Relaxed surfaces of SiFe3Co4 (Im-3m)

Miller indices refer to the conventional cell with roughly a = 5.6 Å. A slab's termination, or an adsorbate's site, needn't be the most stable one. Unless it was free, the lattice is the bulk crystal's, which may come from another functional.

A (110) slab (12 Co, 9 Fe and 3 Si atoms, net moment 45.8 μB), relaxed in r2SCAN with the first 8 atoms held:
24
Lattice="4.8897 0 0 -1.6299 4.6101 0 0 0 24.1212" pbc="T T F"
Co 0.815 1.153 11.062
Fe 3.26 1.153 11.062
Fe 0 3.458 11.062
Co 2.445 3.458 11.062
Fe 0 0 13.059
Co 2.445 0 13.059
Co -0.815 2.305 13.059
Si 1.63 2.305 13.059
Fe 3.251 1.159 7.053
Fe 0.009 3.451 7.053
Co 0.802 1.135 7.192
Co 2.457 3.475 7.192
Si 0 0 9.09
Co 2.445 0 9.078
Co -0.815 2.305 9.078
Fe 1.63 2.305 9.052
Co 0.822 1.162 15.036
Co 2.438 3.448 15.036
Fe 3.263 1.15 15.072
Fe -0.004 3.46 15.072
Si 0 0 17.013
Co 2.445 0 16.985
Co -0.815 2.305 16.985
Fe 1.63 2.305 17.056

A (211) slab (20 Co, 15 Fe and 5 Si atoms, net moment 76.4 μB), relaxed in r2SCAN with the first 12 atoms held:
40
Lattice="4.8897 0 0 0 7.9849 0 0 0 25.6652" pbc="T T F"
Si 1.63 0 11.68
Co 4.075 0 11.68
Fe 1.63 3.992 11.68
Co 4.075 3.992 11.68
Fe 0 1.996 12.833
Co 2.445 1.996 12.833
Fe 0 5.989 12.833
Co 2.445 5.989 12.833
Co 0.815 0 13.985
Fe 3.26 0 13.985
Co 0.815 3.992 13.985
Si 3.26 3.992 13.985
Co 0.772 0 7.167
Si 3.192 0 7.259
Fe 1.606 2.023 8.232
Fe 1.606 5.961 8.232
Co 4.044 1.972 8.317
Co 4.044 6.013 8.317
Si 0.047 3.992 9.282
Co 2.397 0 9.445
Fe 4.867 0 9.375
Co 2.477 3.992 9.368
Co 0.821 2.006 10.531
Fe 3.262 2.007 10.529
Co 0.821 5.979 10.531
Fe 3.262 5.978 10.529
Fe 1.631 2.016 15.144
Co 4.068 2.007 15.123
Fe 1.631 5.969 15.144
Co 4.068 5.978 15.123
Si 0.027 0 16.207
Co 2.479 0 16.258
Co 2.423 3.992 16.275
Fe 4.863 3.992 16.428
Co 0.831 1.906 17.329
Co 0.831 6.079 17.329
Fe 3.277 2.026 17.444
Fe 3.277 5.959 17.444
Co 4.132 0 18.36
Fe 1.757 0 18.523

A (321) slab (28 Co, 21 Fe and 7 Si atoms, net moment 107.5 μB), relaxed in r2SCAN with the first 20 atoms held:
56
Lattice="4.8897 0 0 -1.6299 12.1972 0 0 0 24.7031" pbc="T T F"
Fe 1.63 0.871 10.843
Co 4.075 0.871 10.843
Co 0.815 6.97 10.843
Si 3.26 6.97 10.843
Fe 1.63 4.792 11.597
Co 4.075 4.792 11.597
Co 0.815 10.89 11.597
Fe 3.26 10.89 11.597
Si 0 2.614 12.352
Co 2.445 2.614 12.352
Co -0.815 8.712 12.352
Fe 1.63 8.712 12.352
Co 0.815 0.436 13.106
Fe 3.26 0.436 13.106
Fe 0 6.534 13.106
Co 2.445 6.534 13.106
Co 0.815 4.356 13.861
Fe 3.26 4.356 13.861
Si 0 10.455 13.861
Co 2.445 10.455 13.861
Fe -0.103 11.727 7.142
Co 2.398 11.718 7.284
Fe 3.249 9.561 7.819
Co 4.002 3.462 7.913
Co 0.807 9.639 7.943
Si 1.568 3.462 7.998
Fe 0.024 1.333 8.505
Fe 1.619 7.414 8.548
Co 2.448 1.288 8.591
Co -0.815 7.419 8.701
Fe 0.038 5.246 9.238
Co 2.469 5.239 9.346
Co -0.835 11.326 9.358
Si 1.615 11.328 9.406
Fe 3.263 3.052 10.083
Fe -0.009 9.14 10.081
Co 2.438 9.144 10.1
Co 0.792 3.039 10.154
Fe 1.641 2.184 14.62
Co 4.098 2.188 14.584
Co 0.823 8.268 14.604
Fe 3.27 8.286 14.6
Co 0.826 12.193 15.332
Si 1.623 6.052 15.42
Co 4.064 6.102 15.372
Fe -1.613 12.194 15.36
Fe 0.003 3.94 16.137
Co 2.463 3.894 16.051
Co -0.812 9.995 16.129
Fe 1.627 10.02 16.223
Co 2.525 7.853 16.721
Co 0.858 1.722 16.803
Si 3.293 1.793 16.825
Fe 0.106 7.826 16.803
Fe 0.077 11.763 17.541
Co 2.453 11.878 17.473

A (310) slab (24 Co, 18 Fe and 6 Si atoms, net moment 92.7 μB), relaxed in r2SCAN with the first 16 atoms held:
48
Lattice="5.6462 0 0 -2.8231 8.9274 0 0 0 23.9602" pbc="T T F"
Co 1.412 1.785 10.641
Co 4.235 1.785 10.641
Fe 0 6.249 10.641
Fe 2.823 6.249 10.641
Fe 0 0 11.534
Si 2.823 0 11.534
Co -1.412 4.464 11.534
Co 1.412 4.464 11.534
Fe 0 2.678 12.426
Fe 2.823 2.678 12.426
Co -1.412 7.142 12.426
Co 1.412 7.142 12.426
Co 1.412 0.893 13.319
Co 4.235 0.893 13.319
Fe 0 5.356 13.319
Si 2.823 5.356 13.319
Fe 0 4.43 7.149
Fe 2.823 4.476 7.132
Co 1.366 0.002 7.186
Co 4.28 0.002 7.186
Fe 0 7.176 7.929
Co 1.403 2.738 8.008
Co 4.244 2.738 8.009
Si 2.823 7.182 8.001
Fe 0 0.916 8.832
Fe 2.823 0.898 8.789
Co -1.411 5.378 8.841
Co 1.412 5.378 8.841
Fe 2.823 3.561 9.732
Si 0.001 3.561 9.769
Co -1.402 8.026 9.772
Co 1.402 8.026 9.772
Co 1.409 3.589 14.203
Co 4.237 3.588 14.202
Fe 0 8.048 14.215
Fe 2.823 8.039 14.23
Si 0 1.774 15.072
Fe 2.823 1.782 15.141
Co -1.431 6.227 15.09
Co 1.43 6.227 15.09
Co -1.418 8.909 15.955
Co 1.417 8.908 15.956
Fe 2.823 4.379 16.053
Fe 0 4.474 16.085
Co 1.361 2.65 16.732
Co 4.285 2.65 16.733
Si -0.001 7.178 16.704
Fe 2.824 7.106 16.814
